Relaxed structures from a DFT study of NH3 adsorbed on bare monoclinic ZrO2(-111)

They can include metastable forms and reference structures, such as a clean host or a free molecule. Learned potentials proposed many of the starting structures, and made any amorphous part.

A slab (H3NO72Zr36), relaxed in r2SCAN+rVV10 with the first 36 atoms held:
112
Lattice="11.9703 0 0 -4.9808 11.1149 0 0 0 26" pbc="T T F"
O 8.003 3.232 5
O 2.352 6.937 5
O -3.298 10.642 5
O 10.682 0.442 5.446
O 5.032 4.147 5.446
O -0.619 7.852 5.446
O 4.436 0.532 5.537
O -1.214 4.237 5.537
O 5.106 7.942 5.537
O 8.232 0.659 5.926
Zr 9.528 2.347 5.899
O 2.582 4.364 5.926
Zr 3.877 6.052 5.899
O -3.069 8.069 5.926
Zr -1.773 9.757 5.899
O 1.8 2.027 6.142
O 8.12 5.732 6.142
O 2.47 9.437 6.142
Zr 3.832 2.599 6.155
Zr -1.819 6.304 6.155
Zr 4.501 10.009 6.155
Zr 6.307 0.128 6.431
Zr 0.589 0.353 6.428
Zr 0.657 3.833 6.431
Zr 6.909 4.058 6.428
Zr 6.976 7.538 6.431
Zr 1.258 7.763 6.428
O 5.876 2.143 6.948
O 0.226 5.848 6.948
O 6.546 9.553 6.948
O -0.562 2.257 7.149
O 5.758 5.962 7.149
O 0.108 9.667 7.149
O 8.593 3.098 7.498
O 2.943 6.803 7.498
O -2.708 10.508 7.498
O 3.773 2.966 8.139
O -1.874 6.662 8.139
O 4.45 10.373 8.136
O 6.691 0.215 8.509
O 1.049 3.92 8.513
O 7.365 7.627 8.51
O 0.244 0.306 8.74
O 6.562 4.013 8.737
O 0.908 7.711 8.739
Zr -0.104 5.769 9.048
Zr 6.213 9.478 9.049
Zr 5.528 2.078 9.063
O 4.245 0.469 9.189
O -1.4 4.179 9.193
O 4.916 7.887 9.183
Zr -0.272 2.296 9.289
Zr 6.04 5.998 9.287
Zr 0.392 9.705 9.284
Zr 8.62 3.611 9.513
Zr 2.966 7.319 9.512
Zr -2.683 11.02 9.519
O 9.747 1.723 9.612
O 4.095 5.435 9.622
O -1.561 9.131 9.612
Zr 8.449 0.128 9.746
Zr 2.822 3.821 9.783
Zr -2.85 7.537 9.755
O 1.778 1.895 10.084
O 8.094 5.599 10.074
O 2.444 9.309 10.058
O 7.305 1.979 10.282
O 1.65 5.679 10.299
O -4.006 9.387 10.299
O 4.555 2.921 10.678
O -1.093 6.637 10.673
O 5.231 10.34 10.673
O -0.244 2.827 11.31
O 6.079 6.561 11.302
O 0.421 10.234 11.304
O 3.245 7.378 11.644
O 8.921 3.651 11.652
O -2.399 11.052 11.657
O 8.113 0.055 11.849
O 2.48 3.766 11.901
O -3.191 7.465 11.863
Zr 7.679 2.069 12.349
Zr 1.435 1.846 12.378
Zr 7.748 5.546 12.355
Zr 2.017 5.796 12.37
Zr 2.099 9.265 12.367
Zr -3.62 9.48 12.376
O 6.54 3.878 12.537
O 0.214 0.175 12.643
O 0.875 7.595 12.641
Zr -1.153 7.01 12.653
Zr 5.177 10.719 12.65
Zr 4.499 3.308 12.751
O 5.772 1.544 12.92
Zr -1.188 3.56 12.906
O 0.099 5.257 12.917
Zr 5.112 7.274 12.891
O 6.438 8.951 12.934
Zr -0.518 10.969 12.904
O 9.546 1.667 13.27
O 3.853 5.461 13.29
O -1.752 9.078 13.277
O 3.298 1.722 13.379
O -2.362 5.462 13.368
O 3.974 9.174 13.36
O 0.331 2.662 13.81
O 6.594 6.294 13.816
O 1.003 10.074 13.806
H 5.705 4.59 14.888
N 5.143 3.741 15.004
H 5.702 3.031 15.463
H 4.366 3.97 15.614
